Relaxed structures: Fm-3m Na2Se(111) on P21/c As2Se3(010)

5 cells of Na2Se(111) on 2 of As2Se3(010), with [1-21] along [100]; the film is strained by +4.5% and +1.7% in the plane and −1.7% along its normal. The learned potential PET-MAD placed the film on the substrate, for up to three pairs of terminations. DFT then relaxed up to 6 Å on each side of the interface, with the rest of the substrate held and the rest of the film rigid, and the same atoms of each slab alone.

The interface (40 As, 50 Na and 85 Se atoms), relaxed in r2SCAN+rVV10:
175
Lattice="-8.6126 0 0 -4.197 -12.1222 0 0 0 56" pbc="T T F"
Se -6.19 -1.753 6.899
Se -1.883 -1.753 6.899
Se -10.43 -7.161 7.055
Se -6.124 -7.161 7.055
As -4.65 -0.072 7.749
As -0.344 -0.072 7.749
As -8.87 -8.825 7.891
As -4.563 -8.825 7.891
Se -8.172 -4.483 7.948
Se -3.866 -4.483 7.948
Se -10.278 -10.549 8.888
Se -5.971 -10.549 8.888
As -6.758 -2.776 8.982
As -2.452 -2.776 8.982
As -6.758 -6.098 9.101
As -2.452 -6.098 9.101
Se -8.332 -1.118 9.806
Se -4.026 -1.118 9.806
Se -8.287 -7.797 9.983
Se -3.981 -7.797 9.983
Se -8.686 -4.201 11.883
Se -4.38 -4.201 11.883
Se -8.632 -10.938 12.168
Se -4.326 -10.938 12.168
As -10.194 -5.927 12.731
As -5.888 -5.927 12.731
As -10.201 -9.264 12.949
As -5.895 -9.264 12.949
Se -6.698 -1.472 12.996
Se -2.392 -1.472 12.996
Se -8.796 -7.533 13.956
Se -4.49 -7.533 13.956
As -8.103 -3.203 14.002
As -3.797 -3.203 14.002
As -12.293 -11.988 14.221
As -7.986 -11.988 14.221
Se -6.534 -4.877 14.783
Se -2.227 -4.877 14.783
Se -10.785 -10.262 15.068
Se -6.478 -10.262 15.068
Se -6.331 -1.86 16.874
Se -2.025 -1.86 16.874
Se -10.582 -7.246 17.159
Se -6.276 -7.246 17.159
As -4.823 -0.134 17.722
As -0.517 -0.134 17.722
As -9.013 -8.92 17.94
As -4.707 -8.92 17.94
Se -8.32 -4.589 17.987
Se -4.013 -4.589 17.987
Se -10.418 -10.65 18.947
Se -6.112 -10.65 18.947
As -6.914 -2.859 18.993
As -2.608 -2.859 18.993
As -6.922 -6.195 19.212
As -2.615 -6.195 19.212
Se -8.484 -1.185 19.774
Se -4.177 -1.185 19.774
Se -8.43 -7.921 20.059
Se -4.123 -7.921 20.059
Se -8.686 -4.201 21.865
Se -4.38 -4.201 21.865
Se -8.632 -10.938 22.15
Se -4.326 -10.938 22.15
As -10.194 -5.927 22.713
As -5.888 -5.927 22.713
As -10.201 -9.264 22.931
As -5.895 -9.264 22.931
Se -6.698 -1.472 22.977
Se -2.392 -1.472 22.977
Se -8.796 -7.533 23.938
Se -4.49 -7.533 23.938
As -8.103 -3.203 23.984
As -3.797 -3.203 23.984
As -12.293 -11.988 24.203
As -7.986 -11.988 24.203
Se -6.534 -4.877 24.765
Se -2.227 -4.877 24.765
Se -10.785 -10.262 25.05
Se -6.478 -10.262 25.05
Se -6.146 -1.945 27.009
Se -1.655 -1.875 27.065
Se -5.906 -7.153 27.199
Se -10.388 -7.109 27.171
As -4.653 -0.14 27.601
As -8.838 -8.862 27.69
As -0.134 -0.138 27.866
As -4.334 -8.838 27.954
Se -3.752 -4.512 28.243
Se -8.066 -4.57 28.252
Se -10.161 -10.597 28.821
Se -5.798 -10.586 28.9
As -6.603 -2.859 29.238
As -2.397 -2.738 29.176
As -6.678 -6.288 29.293
As -2.269 -6.154 29.355
Se -3.86 -0.907 29.758
Se -8.087 -8.15 29.887
Se -8.137 -1.128 30
Se -3.799 -7.878 30.123
Na -5.41 -10.498 31.932
Na -5.402 -5.664 32.013
Na -1.131 -3.196 31.977
Na -5.612 -0.685 32.096
Na -9.857 -8.148 32.187
Se -2.597 -5.631 32.846
Se -6.921 -3.222 32.796
Se -6.88 -8.036 32.997
Se -2.638 -0.818 32.955
Se -11.2 -10.5 33.058
Na -8.331 -5.648 33.844
Na -4.049 -3.197 33.837
Na -8.285 -10.501 33.895
Na -4.066 -8.113 33.9
Na -8.432 -0.765 33.887
Na -2.598 -5.643 35.818
Na -6.922 -3.206 35.809
Na -11.158 -10.489 35.889
Na -6.883 -8.058 35.879
Na -2.639 -0.793 35.858
Se -8.299 -10.49 36.78
Se -4.014 -8.066 36.78
Se -8.343 -5.641 36.78
Se -4.058 -3.217 36.78
Se -8.386 -0.792 36.78
Na -5.434 -10.491 37.71
Na -9.762 -8.067 37.71
Na -5.478 -5.642 37.71
Na -1.193 -3.218 37.71
Na -5.521 -0.793 37.71
Na -8.297 -10.486 39.672
Na -4.012 -8.061 39.672
Na -8.34 -5.637 39.672
Na -4.056 -3.212 39.672
Na -8.384 -0.788 39.672
Se -5.428 -10.49 40.602
Se -9.756 -8.066 40.602
Se -5.472 -5.641 40.602
Se -1.187 -3.217 40.602
Se -5.516 -0.792 40.602
Na -11.176 -10.491 41.531
Na -6.891 -8.067 41.531
Na -2.607 -5.642 41.531
Na -6.935 -3.218 41.531
Na -2.651 -0.793 41.531
Na -5.426 -10.486 43.494
Na -9.754 -8.061 43.494
Na -5.469 -5.637 43.494
Na -1.185 -3.212 43.494
Na -5.513 -0.788 43.494
Se -11.17 -10.49 44.423
Se -6.885 -8.066 44.423
Se -2.601 -5.641 44.423
Se -6.929 -3.217 44.423
Se -2.645 -0.792 44.423
Na -8.299 -10.488 45.355
Na -4.014 -8.064 45.355
Na -8.343 -5.639 45.355
Na -4.058 -3.215 45.355
Na -8.386 -0.791 45.355
Na -11.171 -10.49 47.296
Na -6.887 -8.066 47.296
Na -2.603 -5.641 47.296
Na -6.931 -3.217 47.296
Na -2.646 -0.793 47.296
Se -8.295 -10.486 48.281
Se -4.01 -8.062 48.281
Se -8.339 -5.638 48.281
Se -4.054 -3.213 48.281
Se -8.382 -0.789 48.281
Na -5.427 -10.49 49.075
Na -9.755 -8.066 49.075
Na -5.47 -5.641 49.075
Na -1.186 -3.217 49.075
Na -5.514 -0.792 49.075

The strained slab of Fm-3m Na2Se(111) alone (50 Na and 25 Se atoms), relaxed in r2SCAN+rVV10:
75
Lattice="-8.6126 0 0 -4.197 -12.1222 0 0 0 30.24" pbc="T T F"
Na -5.409 -10.492 6.662
Na -9.739 -8.072 6.655
Na -5.452 -5.65 6.656
Na -1.167 -3.222 6.654
Na -5.497 -0.796 6.66
Se -11.153 -10.498 7.445
Se -6.871 -8.072 7.447
Se -2.583 -5.649 7.443
Se -6.912 -3.225 7.443
Se -2.628 -0.8 7.444
Na -8.283 -10.501 8.418
Na -3.994 -8.069 8.418
Na -8.319 -5.653 8.416
Na -4.04 -3.226 8.413
Na -8.37 -0.803 8.415
Na -11.139 -10.482 10.36
Na -6.862 -8.056 10.357
Na -2.568 -5.637 10.359
Na -6.905 -3.212 10.362
Na -2.613 -0.791 10.359
Se -8.276 -10.487 11.292
Se -3.991 -8.063 11.292
Se -8.319 -5.638 11.292
Se -4.035 -3.214 11.292
Se -8.363 -0.789 11.292
Na -5.411 -10.488 12.221
Na -9.739 -8.064 12.221
Na -5.454 -5.639 12.221
Na -1.17 -3.215 12.221
Na -5.498 -0.79 12.221
Na -8.273 -10.483 14.184
Na -3.989 -8.059 14.184
Na -8.317 -5.634 14.184
Na -4.032 -3.21 14.184
Na -8.361 -0.785 14.184
Se -5.405 -10.487 15.113
Se -9.733 -8.063 15.113
Se -5.448 -5.638 15.113
Se -1.164 -3.214 15.113
Se -5.492 -0.789 15.113
Na -11.152 -10.488 16.042
Na -6.868 -8.064 16.042
Na -2.583 -5.639 16.042
Na -6.912 -3.215 16.042
Na -2.627 -0.79 16.042
Na -5.402 -10.483 18.005
Na -9.73 -8.059 18.005
Na -5.446 -5.634 18.005
Na -1.162 -3.21 18.005
Na -5.49 -0.785 18.005
Se -11.146 -10.487 18.935
Se -6.862 -8.063 18.935
Se -2.578 -5.638 18.935
Se -6.906 -3.214 18.935
Se -2.621 -0.789 18.935
Na -8.275 -10.485 19.867
Na -3.991 -8.061 19.867
Na -8.319 -5.637 19.867
Na -4.035 -3.212 19.867
Na -8.363 -0.788 19.867
Na -11.148 -10.488 21.807
Na -6.864 -8.063 21.807
Na -2.579 -5.639 21.807
Na -6.907 -3.214 21.807
Na -2.623 -0.79 21.807
Se -8.271 -10.484 22.792
Se -3.987 -8.059 22.792
Se -8.315 -5.635 22.792
Se -4.031 -3.21 22.792
Se -8.359 -0.786 22.792
Na -5.403 -10.487 23.586
Na -9.732 -8.063 23.586
Na -5.447 -5.638 23.586
Na -1.163 -3.214 23.586
Na -5.491 -0.789 23.586
